Relaxed surfaces of Li5Fe7O12 (C2)

Miller indices refer to the conventional cell with roughly a = 5.2 Å, b = 9.0 Å, c = 9.9 Å, beta = 100.5°. A slab's termination, or an adsorbate's site, needn't be the most stable one. Unless it was free, the lattice is the bulk crystal's, which may come from another functional.

A (101) slab with O added as an adsorbate (28 Fe, 20 Li and 49 O atoms, net moment 52 μB), relaxed in r2SCAN+U with the first 24 atoms held:
97
Lattice="8.8806 0 0 0 11.8806 0 0 0 20.4858" pbc="T T F"
O 6.041 5.974 5.728
O 6.159 0.023 5.765
O 8.782 2.905 5.836
Li 4.307 4.375 5.844
O 0.023 5.895 5.807
Fe 4.48 7.35 5.781
Fe 7.414 7.435 5.825
O 2.889 8.653 5.84
O 8.853 8.899 5.79
Li 1.637 10.322 5.846
O 8.841 0.101 5.857
Li 4.327 1.479 5.879
O 2.804 2.876 5.939
O 6.067 3.042 5.939
Li 1.476 4.397 5.909
O 6.013 9.059 5.922
Li 4.572 10.599 5.855
O 2.866 0.049 5.952
Fe 1.465 1.454 5.963
Fe 7.372 1.508 6.029
Fe 7.443 4.546 6.012
O 2.894 5.916 5.965
Fe 1.464 7.302 5.954
Fe 7.474 10.485 6.002
O 1.537 1.469 7.933
O 4.396 1.56 7.937
Fe 2.91 2.942 7.937
Fe 5.814 3.004 7.945
O 4.359 4.386 7.943
O 1.507 7.298 7.917
Fe 5.847 8.902 7.9
O 4.487 10.421 7.885
Fe 3.01 11.836 7.915
Li 5.901 0.046 7.954
Li 0.081 0.051 8.013
O 7.319 1.576 7.993
Li 0.002 2.989 7.972
O 7.315 4.483 7.958
Li 0.01 5.919 7.995
Fe 3.022 5.902 7.968
Li 5.934 5.986 7.98
O 4.491 7.363 7.958
Fe 0.097 8.922 7.956
Fe 2.999 8.884 7.952
O 1.509 10.409 8.023
O 7.383 10.41 7.972
O 1.563 4.438 8.071
O 7.376 7.558 8.059
O 5.993 2.996 9.94
O 3.044 11.864 9.916
O 8.794 0.071 10.032
Li 1.575 1.363 10.047
Li 4.393 1.462 9.995
Fe 7.458 1.564 10.038
O 2.873 2.977 10.04
Li 4.422 4.429 10.032
O 2.878 5.868 10.016
Li 4.455 7.384 10.004
O 6.002 9.008 9.969
O 6.028 0.05 10.081
O 8.785 3.071 10.076
Fe 1.373 4.429 10.051
Fe 7.335 4.495 10.061
O 8.812 5.895 10.052
O 5.963 5.979 10.083
Li 1.477 7.41 10.052
Fe 7.441 7.44 10.105
O 3.018 8.839 10.076
O 8.797 8.921 10.137
Fe 1.485 10.438 10.114
Fe 4.461 10.444 10.073
Fe 7.484 10.43 10.065
Fe 5.903 0.099 12.044
Fe 2.992 2.883 11.969
Fe 2.911 5.926 11.983
Fe 3.013 8.825 12.014
O 4.403 1.454 12.133
O 7.307 1.496 12.058
Li 5.906 3.027 12.096
O 1.61 4.384 12.061
O 7.23 4.554 12.065
Fe 5.882 5.966 12.06
Li 8.763 5.968 12.142
O 7.278 7.38 12.065
O 1.68 10.348 12.146
O 7.37 10.609 12.101
Fe 0.066 0.082 12.219
O 1.642 1.395 12.18
Li 8.686 3.111 12.17
O 4.323 4.505 12.164
O 4.387 7.319 12.183
O 1.68 7.412 12.218
Li 0.092 8.732 12.175
Li 6.054 8.966 12.193
O 4.452 10.467 12.215
Fe 2.998 11.858 12.555
O 2.977 11.867 14.213

A (101) slab with O added as an adsorbate (28 Fe, 20 Li and 49 O atoms, net moment 52 μB), relaxed in r2SCAN+U with the first 24 atoms held:
97
Lattice="8.8806 0 0 0 11.8806 0 0 0 20.4858" pbc="T T F"
O 6.041 5.974 5.728
O 6.159 0.023 5.765
O 8.782 2.905 5.836
Li 4.307 4.375 5.844
O 0.023 5.895 5.807
Fe 4.48 7.35 5.781
Fe 7.414 7.435 5.825
O 2.889 8.653 5.84
O 8.853 8.899 5.79
Li 1.637 10.322 5.846
O 8.841 0.101 5.857
Li 4.327 1.479 5.879
O 2.804 2.876 5.939
O 6.067 3.042 5.939
Li 1.476 4.397 5.909
O 6.013 9.059 5.922
Li 4.572 10.599 5.855
O 2.866 0.049 5.952
Fe 1.465 1.454 5.963
Fe 7.372 1.508 6.029
Fe 7.443 4.546 6.012
O 2.894 5.916 5.965
Fe 1.464 7.302 5.954
Fe 7.474 10.485 6.002
O 1.533 1.472 7.931
O 4.397 1.563 7.935
Fe 2.908 2.939 7.934
Fe 5.812 3.003 7.944
O 4.357 4.386 7.947
O 1.51 7.3 7.918
Fe 3.001 8.886 7.949
Fe 5.849 8.905 7.901
O 4.492 10.416 7.887
Fe 3.012 11.831 7.911
Li 5.903 0.048 7.954
Li 0.085 0.052 8.017
O 7.317 1.577 7.994
Li 0.001 2.992 7.966
O 7.316 4.485 7.96
Li 0.012 5.923 7.998
Fe 3.022 5.9 7.966
Li 5.934 5.989 7.985
O 4.49 7.364 7.96
Fe 0.099 8.926 7.959
O 1.508 10.407 8.027
O 7.386 10.413 7.975
O 1.562 4.438 8.074
O 7.379 7.56 8.064
O 5.991 2.998 9.942
O 3.043 11.865 9.886
O 8.798 0.076 10.039
Li 1.579 1.357 10.045
Li 4.384 1.459 9.995
Fe 7.456 1.566 10.038
O 2.869 2.967 10.048
Li 4.424 4.424 10.033
O 2.878 5.865 10.02
Li 1.485 7.411 10.048
Li 4.455 7.381 10.002
O 6.006 9.01 9.975
O 6.03 0.05 10.088
O 8.784 3.07 10.08
Fe 1.371 4.426 10.051
Fe 7.334 4.496 10.057
O 8.811 5.896 10.056
O 5.963 5.981 10.085
Fe 7.444 7.446 10.107
O 3.022 8.84 10.082
O 8.8 8.93 10.145
Fe 1.497 10.442 10.127
Fe 7.483 10.433 10.066
Fe 4.455 10.453 10.087
Fe 2.992 2.885 11.973
Fe 2.908 5.92 11.984
Fe 3.02 8.816 12.017
Fe 5.91 0.102 12.053
O 7.309 1.502 12.061
Li 5.906 3.027 12.102
O 1.607 4.381 12.066
O 7.228 4.557 12.07
Fe 5.883 5.968 12.06
Li 8.758 5.962 12.145
O 7.281 7.383 12.07
O 7.378 10.618 12.105
Fe 0.07 0.093 12.225
O 4.392 1.445 12.153
Li 8.679 3.121 12.176
O 4.317 4.498 12.165
O 4.383 7.309 12.187
O 1.682 7.409 12.22
Li 0.085 8.712 12.18
Li 6.075 8.98 12.197
O 1.708 10.355 12.178
O 4.468 10.458 12.24
O 1.657 1.386 12.26
Fe 3.016 11.85 12.665
O 3.154 11.808 14.492

A (101) slab with O added as an adsorbate (28 Fe, 20 Li and 49 O atoms, net moment 50 μB), relaxed in r2SCAN+U with the first 24 atoms held:
97
Lattice="8.8806 0 0 0 11.8806 0 0 0 20.4858" pbc="T T F"
O 6.041 5.974 5.728
O 6.159 0.023 5.765
O 8.782 2.905 5.836
Li 4.307 4.375 5.844
O 0.023 5.895 5.807
Fe 4.48 7.35 5.781
Fe 7.414 7.435 5.825
O 2.889 8.653 5.84
O 8.853 8.899 5.79
Li 1.637 10.322 5.846
O 8.841 0.101 5.857
Li 4.327 1.479 5.879
O 2.804 2.876 5.939
O 6.067 3.042 5.939
Li 1.476 4.397 5.909
O 6.013 9.059 5.922
Li 4.572 10.599 5.855
O 2.866 0.049 5.952
Fe 1.465 1.454 5.963
Fe 7.372 1.508 6.029
Fe 7.443 4.546 6.012
O 2.894 5.916 5.965
Fe 1.464 7.302 5.954
Fe 7.474 10.485 6.002
O 1.541 1.465 7.934
O 4.396 1.558 7.941
Fe 2.911 2.943 7.938
Fe 5.817 3.003 7.945
O 4.36 4.385 7.943
O 1.505 7.298 7.914
Fe 5.846 8.903 7.9
O 4.483 10.426 7.89
Fe 3.01 11.834 7.921
Li 0.079 0.047 8.012
Li 5.9 0.046 7.959
O 7.322 1.575 7.99
Li 0.003 2.989 7.971
O 7.319 4.484 7.956
Li 0.014 5.917 7.996
Fe 3.021 5.9 7.968
Li 5.933 5.989 7.978
O 4.489 7.363 7.954
Fe 0.093 8.922 7.955
Fe 2.998 8.884 7.951
O 1.511 10.414 8.017
O 7.379 10.411 7.971
O 1.563 4.436 8.072
O 7.369 7.558 8.055
O 6.005 2.999 9.934
O 8.798 0.074 10.037
Li 1.573 1.361 10.03
Li 4.413 1.477 9.997
Fe 7.467 1.562 10.043
O 2.869 2.97 10.036
Li 4.427 4.443 10.024
O 2.879 5.863 10.014
Li 1.469 7.392 10.04
Li 4.448 7.387 10.008
O 5.992 9.01 9.972
O 3.043 11.864 9.951
O 6.026 0.053 10.088
O 8.788 3.068 10.08
Fe 1.377 4.419 10.057
Fe 7.339 4.5 10.057
O 8.813 5.893 10.05
O 5.961 5.979 10.078
Fe 7.434 7.438 10.102
O 3.02 8.834 10.067
O 8.779 8.913 10.122
Fe 1.474 10.425 10.104
Fe 4.458 10.435 10.078
Fe 7.476 10.433 10.077
Fe 3.027 2.879 11.967
Fe 2.911 5.922 11.984
Fe 2.964 8.827 12.012
Fe 5.9 0.132 12.055
O 4.457 1.527 12.071
O 7.336 1.494 12.066
Li 5.901 3.042 12.077
O 1.622 4.365 12.063
O 7.231 4.559 12.063
Fe 5.877 5.971 12.06
Li 8.781 6.003 12.141
O 7.271 7.383 12.062
O 1.61 10.274 12.114
O 7.349 10.617 12.106
Fe 0.093 0.059 12.228
O 1.693 1.36 12.235
Li 8.652 3.143 12.179
O 4.333 4.517 12.162
O 4.376 7.324 12.187
O 1.659 7.38 12.21
Li 0.097 8.756 12.16
Li 6.056 8.952 12.205
O 4.413 10.499 12.247
Fe 3.02 11.862 12.451
O 3.032 11.867 14.262

A (101) slab with O added as an adsorbate (28 Fe, 20 Li and 49 O atoms, net moment 52 μB), relaxed in r2SCAN+U with the first 24 atoms held:
97
Lattice="8.8806 0 0 0 11.8806 0 0 0 20.4858" pbc="T T F"
O 6.041 5.974 5.728
O 6.159 0.023 5.765
O 8.782 2.905 5.836
Li 4.307 4.375 5.844
O 0.023 5.895 5.807
Fe 4.48 7.35 5.781
Fe 7.414 7.435 5.825
O 2.889 8.653 5.84
O 8.853 8.899 5.79
Li 1.637 10.322 5.846
O 8.841 0.101 5.857
Li 4.327 1.479 5.879
O 2.804 2.876 5.939
O 6.067 3.042 5.939
Li 1.476 4.397 5.909
O 6.013 9.059 5.922
Li 4.572 10.599 5.855
O 2.866 0.049 5.952
Fe 1.465 1.454 5.963
Fe 7.372 1.508 6.029
Fe 7.443 4.546 6.012
O 2.894 5.916 5.965
Fe 1.464 7.302 5.954
Fe 7.474 10.485 6.002
O 1.534 1.471 7.931
O 4.398 1.562 7.935
Fe 2.909 2.939 7.936
Fe 5.812 3.003 7.946
O 4.357 4.385 7.946
O 1.507 7.298 7.917
Fe 5.846 8.904 7.902
O 4.49 10.417 7.884
Fe 3.011 11.831 7.911
Li 0.083 0.049 8.015
Li 5.9 0.045 7.954
O 7.318 1.575 7.994
Li 0.002 2.987 7.972
O 7.314 4.483 7.96
Li 0.01 5.922 7.998
Fe 3.021 5.9 7.968
Li 5.935 5.988 7.982
O 4.49 7.363 7.959
Fe 0.097 8.923 7.96
Fe 2.999 8.885 7.952
O 1.506 10.406 8.025
O 7.383 10.412 7.975
O 1.563 4.437 8.074
O 7.376 7.559 8.063
O 5.991 2.994 9.944
O 3.044 11.864 9.887
O 8.798 0.073 10.04
Li 1.585 1.355 10.043
Li 4.385 1.456 9.999
Fe 7.456 1.564 10.04
O 2.868 2.966 10.046
Li 4.422 4.426 10.033
O 2.876 5.865 10.019
Li 4.455 7.382 10.003
O 6.002 9.011 9.975
O 6.026 0.049 10.091
O 8.782 3.069 10.08
Fe 1.37 4.426 10.052
Fe 7.333 4.494 10.061
O 8.809 5.894 10.055
O 5.962 5.979 10.085
Li 1.476 7.409 10.053
Fe 7.439 7.442 10.107
O 3.019 8.841 10.079
O 8.797 8.923 10.143
Fe 1.494 10.446 10.126
Fe 7.484 10.429 10.067
Fe 4.452 10.453 10.085
Fe 2.988 2.879 11.973
Fe 2.909 5.92 11.984
Fe 3.013 8.817 12.013
Fe 5.906 0.094 12.055
O 7.306 1.495 12.063
Li 5.904 3.027 12.102
O 1.606 4.382 12.064
O 7.227 4.554 12.068
Fe 5.881 5.965 12.062
Li 8.765 5.975 12.142
O 7.276 7.38 12.067
O 7.379 10.608 12.106
Fe 0.067 0.087 12.222
O 1.653 1.39 12.246
O 4.39 1.436 12.166
Li 8.682 3.116 12.178
O 4.318 4.496 12.166
O 4.383 7.311 12.186
O 1.677 7.409 12.218
Li 0.084 8.734 12.181
Li 6.054 8.971 12.199
O 1.699 10.353 12.173
O 4.458 10.454 12.251
Fe 3.007 11.846 12.666
O 3.048 11.8 14.5

A (101) slab with O added as an adsorbate (28 Fe, 20 Li and 49 O atoms, net moment 54 μB), relaxed in r2SCAN+U with the first 24 atoms held:
97
Lattice="8.8806 0 0 0 11.8806 0 0 0 20.4858" pbc="T T F"
O 6.041 5.974 5.728
O 6.159 0.023 5.765
O 8.782 2.905 5.836
Li 4.307 4.375 5.844
O 0.023 5.895 5.807
Fe 4.48 7.35 5.781
Fe 7.414 7.435 5.825
O 2.889 8.653 5.84
O 8.853 8.899 5.79
Li 1.637 10.322 5.846
O 8.841 0.101 5.857
Li 4.327 1.479 5.879
O 2.804 2.876 5.939
O 6.067 3.042 5.939
Li 1.476 4.397 5.909
O 6.013 9.059 5.922
Li 4.572 10.599 5.855
O 2.866 0.049 5.952
Fe 1.465 1.454 5.963
Fe 7.372 1.508 6.029
Fe 7.443 4.546 6.012
O 2.894 5.916 5.965
Fe 1.464 7.302 5.954
Fe 7.474 10.485 6.002
O 1.536 1.469 7.933
O 4.396 1.561 7.938
Fe 2.91 2.941 7.936
Fe 5.814 3.003 7.947
O 4.357 4.384 7.946
O 1.507 7.298 7.917
Fe 5.848 8.904 7.903
O 4.488 10.42 7.887
Fe 3.011 11.832 7.915
Li 5.901 0.045 7.955
Li 0.08 0.051 8.014
O 7.318 1.574 7.994
Li 0.002 2.99 7.972
O 7.315 4.482 7.959
Li 0.01 5.92 7.998
Fe 3.022 5.901 7.969
Li 5.936 5.987 7.982
O 4.491 7.363 7.958
Fe 0.096 8.921 7.958
Fe 3 8.885 7.952
O 1.509 10.408 8.022
O 7.383 10.411 7.975
O 1.562 4.437 8.073
O 7.375 7.557 8.062
O 5.993 2.994 9.943
O 3.044 11.864 9.907
O 8.798 0.075 10.041
Li 1.571 1.366 10.037
Li 4.39 1.464 10.005
Fe 7.458 1.563 10.043
O 2.867 2.968 10.048
Li 4.422 4.427 10.034
O 2.876 5.866 10.018
Li 4.457 7.383 10.005
O 6.002 9.01 9.975
O 6.028 0.047 10.091
O 8.784 3.068 10.079
Fe 1.371 4.427 10.053
Fe 7.334 4.494 10.063
O 8.81 5.894 10.055
O 5.962 5.978 10.086
Li 1.476 7.408 10.053
Fe 7.439 7.44 10.108
O 3.023 8.84 10.078
O 8.794 8.919 10.139
Fe 1.488 10.438 10.117
Fe 4.457 10.447 10.086
Fe 7.485 10.429 10.07
Fe 2.99 2.885 11.978
Fe 2.91 5.923 11.985
Fe 3.008 8.818 12.015
Fe 5.907 0.098 12.056
O 4.403 1.45 12.135
O 7.309 1.494 12.065
Li 5.904 3.025 12.098
O 1.606 4.386 12.064
O 7.228 4.553 12.068
Fe 5.882 5.965 12.063
Li 8.766 5.973 12.143
O 7.276 7.379 12.068
O 7.376 10.607 12.107
Fe 0.067 0.08 12.232
O 1.643 1.406 12.249
Li 8.691 3.11 12.18
O 4.318 4.497 12.167
O 4.383 7.312 12.187
O 1.676 7.408 12.217
Li 0.087 8.739 12.179
Li 6.054 8.971 12.202
O 1.682 10.339 12.151
O 4.461 10.459 12.268
Fe 3 11.85 12.565
O 2.916 0.027 14.461

A (101) slab (28 Fe, 20 Li and 48 O atoms, net moment 52 μB), relaxed in r2SCAN+U with the first 24 atoms held:
96
Lattice="8.8806 0 0 0 11.8806 0 0 0 20.4858" pbc="T T F"
O 6.041 5.974 5.728
O 6.159 0.023 5.765
O 8.782 2.905 5.836
Li 4.307 4.375 5.844
O 0.023 5.895 5.807
Fe 4.48 7.35 5.781
Fe 7.414 7.435 5.825
O 2.889 8.653 5.84
O 8.853 8.899 5.79
Li 1.637 10.322 5.846
O 8.841 0.101 5.857
Li 4.327 1.479 5.879
O 2.804 2.876 5.939
O 6.067 3.042 5.939
Li 1.476 4.397 5.909
O 6.013 9.059 5.922
Li 4.572 10.599 5.855
O 2.866 0.049 5.952
Fe 1.465 1.454 5.963
Fe 7.372 1.508 6.029
Fe 7.443 4.546 6.012
O 2.894 5.916 5.965
Fe 1.464 7.302 5.954
Fe 7.474 10.485 6.002
O 1.53 1.476 7.929
O 4.4 1.567 7.932
Fe 2.91 2.938 7.935
Fe 5.815 3.006 7.946
O 4.356 4.385 7.95
O 1.508 7.297 7.918
Fe 5.847 8.904 7.904
O 4.493 10.412 7.883
Fe 3.01 11.824 7.901
Li 0.083 0.044 8.015
Li 5.899 0.045 7.953
O 7.317 1.574 7.996
Li 0.003 2.987 7.971
O 7.316 4.483 7.961
Li 0.01 5.921 8.001
Fe 3.023 5.9 7.97
Li 5.937 5.989 7.988
O 4.49 7.364 7.962
Fe 0.097 8.923 7.962
Fe 2.997 8.886 7.955
O 1.503 10.402 8.028
O 7.383 10.414 7.977
O 1.566 4.436 8.078
O 7.377 7.559 8.065
O 5.991 2.994 9.945
O 3.043 11.863 9.852
O 8.801 0.075 10.044
Li 1.568 1.365 10.012
Li 4.384 1.464 9.984
Fe 7.453 1.565 10.043
Li 4.42 4.419 10.041
O 2.88 5.864 10.021
Li 4.456 7.381 10.007
O 6.004 9.013 9.978
O 6.019 0.051 10.096
O 2.867 2.955 10.061
O 8.786 3.066 10.079
Fe 1.375 4.424 10.056
Fe 7.337 4.492 10.069
O 8.812 5.893 10.058
O 5.965 5.978 10.088
Li 1.478 7.406 10.057
Fe 7.441 7.442 10.112
O 3.019 8.846 10.091
O 8.798 8.924 10.145
Fe 1.495 10.442 10.144
Fe 7.485 10.43 10.071
Fe 4.452 10.453 10.092
Fe 2.976 2.87 11.996
Fe 2.914 5.918 11.987
Fe 3.017 8.817 12.027
Fe 5.901 0.094 12.059
O 7.301 1.497 12.064
Li 5.902 3.021 12.102
O 1.607 4.388 12.068
O 7.231 4.552 12.072
Fe 5.883 5.962 12.064
Li 8.77 5.972 12.139
O 7.277 7.379 12.072
O 7.38 10.615 12.11
Fe 0.059 0.103 12.226
O 4.412 1.463 12.226
Li 8.724 3.089 12.174
O 4.319 4.499 12.18
O 4.387 7.309 12.196
O 1.683 7.401 12.232
Li 0.107 8.751 12.177
Li 6.048 8.975 12.188
O 1.655 10.307 12.211
O 1.599 1.441 12.319
O 4.483 10.426 12.281
Fe 2.991 11.843 12.503

A (101) slab with O2H added as an adsorbate (28 Fe, 1 H, 20 Li and 50 O atoms, net moment 51 μB), relaxed in r2SCAN+U with the first 24 atoms held:
99
Lattice="8.8806 0 0 0 11.8806 0 0 0 20.4858" pbc="T T F"
O 6.041 5.974 5.728
O 6.159 0.023 5.765
O 8.782 2.905 5.836
Li 4.307 4.375 5.844
O 0.023 5.895 5.807
Fe 4.48 7.35 5.781
Fe 7.414 7.435 5.825
O 2.889 8.653 5.84
O 8.853 8.899 5.79
Li 1.637 10.322 5.846
O 8.841 0.101 5.857
Li 4.327 1.479 5.879
O 2.804 2.876 5.939
O 6.067 3.042 5.939
Li 1.476 4.397 5.909
O 6.013 9.059 5.922
Li 4.572 10.599 5.855
O 2.866 0.049 5.952
Fe 1.465 1.454 5.963
Fe 7.372 1.508 6.029
Fe 7.443 4.546 6.012
O 2.894 5.916 5.965
Fe 1.464 7.302 5.954
Fe 7.474 10.485 6.002
O 1.544 1.462 7.939
O 4.394 1.551 7.945
Fe 2.913 2.945 7.937
Fe 5.82 2.999 7.947
O 4.365 4.384 7.936
O 1.503 7.298 7.914
Fe 5.846 8.904 7.901
O 4.477 10.432 7.897
Fe 3.009 11.838 7.921
Li 5.904 0.043 7.963
Li 0.069 0.058 8.017
O 7.322 1.571 7.994
Li 0 2.988 7.972
O 7.318 4.479 7.957
Li 0.015 5.916 7.991
Fe 3.025 5.902 7.964
Li 5.935 5.987 7.974
O 4.491 7.363 7.953
Fe 0.091 8.921 7.951
Fe 2.998 8.884 7.953
O 1.511 10.421 8.018
O 7.376 10.411 7.973
O 1.563 4.437 8.065
O 7.366 7.556 8.052
O 6.004 2.991 9.939
Li 4.42 1.477 9.994
O 2.893 2.99 10.022
Fe 1.379 4.431 10.046
Li 4.435 4.448 10.013
O 2.88 5.867 10.008
O 8.814 5.892 10.044
Li 1.47 7.398 10.033
Li 4.453 7.39 10.006
O 5.989 9.002 9.97
O 3.042 11.865 9.997
O 6.016 0.054 10.094
O 8.782 0.067 10.05
Li 1.545 1.385 10.062
Fe 7.468 1.554 10.057
O 8.795 3.066 10.075
Fe 7.34 4.495 10.056
O 5.96 5.972 10.075
Fe 7.43 7.435 10.099
O 3.016 8.828 10.061
O 8.769 8.907 10.112
Fe 1.454 10.426 10.091
Fe 4.463 10.424 10.087
Fe 7.477 10.432 10.081
Fe 3.037 2.909 11.949
Fe 2.917 5.931 11.975
Fe 2.962 8.822 12.003
Fe 5.892 0.118 12.057
O 1.676 1.42 12.138
O 4.447 1.525 12.135
O 7.331 1.482 12.08
Li 5.921 3.023 12.09
Li 8.685 3.129 12.133
O 1.625 4.374 12.057
O 7.239 4.552 12.06
Fe 5.88 5.965 12.054
Li 8.779 5.997 12.129
O 7.272 7.376 12.06
O 1.579 10.228 12.086
O 7.325 10.593 12.111
O 4.338 4.526 12.165
O 4.379 7.331 12.178
O 1.659 7.373 12.21
Li 0.106 8.741 12.151
Li 6.03 8.941 12.194
Fe 0.075 0.002 12.333
O 4.389 10.504 12.258
Fe 2.948 11.876 12.305
O 2.569 11.738 14.186
O 1.144 11.822 14.394
H 1.073 0.831 14.772

A (101) slab with O2H added as an adsorbate (28 Fe, 1 H, 20 Li and 50 O atoms, net moment 53 μB), relaxed in r2SCAN+U with the first 24 atoms held:
99
Lattice="8.8806 0 0 0 11.8806 0 0 0 20.4858" pbc="T T F"
O 6.041 5.974 5.728
O 6.159 0.023 5.765
O 8.782 2.905 5.836
Li 4.307 4.375 5.844
O 0.023 5.895 5.807
Fe 4.48 7.35 5.781
Fe 7.414 7.435 5.825
O 2.889 8.653 5.84
O 8.853 8.899 5.79
Li 1.637 10.322 5.846
O 8.841 0.101 5.857
Li 4.327 1.479 5.879
O 2.804 2.876 5.939
O 6.067 3.042 5.939
Li 1.476 4.397 5.909
O 6.013 9.059 5.922
Li 4.572 10.599 5.855
O 2.866 0.049 5.952
Fe 1.465 1.454 5.963
Fe 7.372 1.508 6.029
Fe 7.443 4.546 6.012
O 2.894 5.916 5.965
Fe 1.464 7.302 5.954
Fe 7.474 10.485 6.002
O 1.537 1.468 7.934
O 4.397 1.558 7.938
Fe 2.911 2.943 7.936
Fe 5.816 3 7.948
O 4.362 4.386 7.941
O 1.507 7.3 7.915
Fe 5.847 8.908 7.903
O 4.486 10.424 7.89
Fe 3.011 11.836 7.916
Li 5.905 0.042 7.958
Li 0.074 0.055 8.016
O 7.318 1.573 7.998
Li -0.001 2.982 7.972
O 7.313 4.481 7.959
Li 0.011 5.92 7.992
Fe 3.025 5.902 7.965
Li 5.935 5.987 7.977
O 4.493 7.364 7.956
Fe 0.095 8.922 7.957
Fe 3 8.887 7.951
O 1.507 10.413 8.017
O 7.381 10.411 7.976
O 1.563 4.44 8.066
O 7.374 7.559 8.06
O 5.991 2.987 9.948
O 3.046 11.87 9.921
Li 4.401 1.461 9.987
O 2.887 2.983 10.028
Fe 1.371 4.434 10.041
Li 4.427 4.433 10.022
O 2.879 5.87 10.011
O 8.811 5.893 10.049
Li 1.475 7.411 10.045
Li 4.46 7.389 9.999
O 5.998 9.01 9.973
O 6.016 0.052 10.098
O 8.781 0.074 10.05
Li 1.56 1.366 10.055
Fe 7.462 1.555 10.054
O 8.784 3.07 10.071
Fe 7.333 4.491 10.058
O 5.963 5.975 10.08
Fe 7.436 7.439 10.102
O 3.024 8.842 10.07
O 8.791 8.914 10.135
Fe 4.456 10.446 10.09
Fe 7.493 10.432 10.08
Fe 1.473 10.452 10.101
Fe 2.987 2.894 11.951
Fe 2.915 5.927 11.975
Fe 3.002 8.819 12.005
Fe 5.904 0.086 12.06
O 1.639 1.446 12.134
O 7.303 1.484 12.08
Li 5.917 3.026 12.102
Li 8.719 3.083 12.134
O 1.61 4.393 12.055
O 7.233 4.549 12.063
Fe 5.883 5.962 12.057
Li 8.767 5.956 12.132
O 7.278 7.374 12.064
O 1.68 10.327 12.114
O 7.354 10.586 12.112
O 4.378 1.429 12.217
O 4.326 4.502 12.165
O 4.387 7.319 12.181
O 1.677 7.406 12.213
Li 0.085 8.718 12.161
Li 6.055 8.957 12.194
Fe 0.067 0.047 12.35
O 4.435 10.479 12.273
Fe 2.951 11.863 12.524
O 1.003 11.79 14.441
O 2.468 11.782 14.397
H 0.862 0.675 15.01

A (101) slab with O2H added as an adsorbate (28 Fe, 1 H, 20 Li and 50 O atoms, net moment 51 μB), relaxed in r2SCAN+U with the first 24 atoms held:
99
Lattice="8.8806 0 0 0 11.8806 0 0 0 20.4858" pbc="T T F"
O 6.041 5.974 5.728
O 6.159 0.023 5.765
O 8.782 2.905 5.836
Li 4.307 4.375 5.844
O 0.023 5.895 5.807
Fe 4.48 7.35 5.781
Fe 7.414 7.435 5.825
O 2.889 8.653 5.84
O 8.853 8.899 5.79
Li 1.637 10.322 5.846
O 8.841 0.101 5.857
Li 4.327 1.479 5.879
O 2.804 2.876 5.939
O 6.067 3.042 5.939
Li 1.476 4.397 5.909
O 6.013 9.059 5.922
Li 4.572 10.599 5.855
O 2.866 0.049 5.952
Fe 1.465 1.454 5.963
Fe 7.372 1.508 6.029
Fe 7.443 4.546 6.012
O 2.894 5.916 5.965
Fe 1.464 7.302 5.954
Fe 7.474 10.485 6.002
O 1.543 1.46 7.939
O 4.392 1.551 7.949
Fe 2.911 2.943 7.94
Fe 5.817 3.003 7.945
O 4.361 4.383 7.939
O 1.503 7.298 7.914
Fe 5.848 8.898 7.896
O 4.476 10.433 7.887
Fe 3.001 11.837 7.922
Li 5.899 0.047 7.957
Li 0.073 0.05 8.021
O 7.318 1.572 7.994
Li 0 2.991 7.974
O 7.318 4.482 7.955
Li 0.012 5.92 7.992
Fe 3.02 5.9 7.966
Li 5.935 5.988 7.977
O 4.489 7.363 7.952
Fe 0.093 8.925 7.956
Fe 2.994 8.884 7.954
O 1.512 10.421 8.032
O 7.376 10.413 7.974
O 1.562 4.435 8.067
O 7.37 7.557 8.05
O 6.006 3.002 9.934
O 8.79 0.07 10.041
Li 1.553 1.38 10.048
Li 4.427 1.478 10.011
Fe 7.458 1.561 10.049
O 2.874 2.975 10.031
Li 4.429 4.446 10.019
O 2.88 5.862 10.009
O 8.814 5.896 10.047
Li 1.47 7.393 10.042
Li 4.443 7.385 10.004
O 5.994 9.003 9.96
O 3.029 11.86 10.001
O 6.022 0.06 10.113
O 8.79 3.065 10.075
Fe 1.376 4.425 10.051
Fe 7.343 4.502 10.058
O 5.96 5.978 10.076
Fe 7.431 7.441 10.102
O 2.999 8.825 10.063
O 8.769 8.917 10.12
Fe 1.46 10.415 10.128
Fe 4.463 10.422 10.055
Fe 7.464 10.439 10.081
Fe 3.023 2.886 11.959
Li 5.906 3.05 12.049
Fe 2.911 5.922 11.979
Fe 2.964 8.814 12.007
Fe 5.909 0.138 12.105
O 7.345 1.499 12.078
O 4.499 1.592 12.103
O 1.622 4.365 12.059
O 7.235 4.564 12.06
Fe 5.876 5.974 12.055
Li 8.774 6.005 12.134
O 7.265 7.387 12.061
O 7.348 10.616 12.114
Fe 0.086 0.052 12.229
O 1.682 1.372 12.222
Li 8.68 3.128 12.172
O 4.335 4.531 12.169
O 4.373 7.328 12.18
O 1.654 7.369 12.21
Li 0.096 8.754 12.169
Li 6.029 8.965 12.194
O 1.576 10.235 12.152
O 4.416 10.451 12.173
Fe 3.032 11.84 12.299
O 3.286 11.848 14.208
O 4.649 0.201 14.498
H 4.664 1.169 14.561
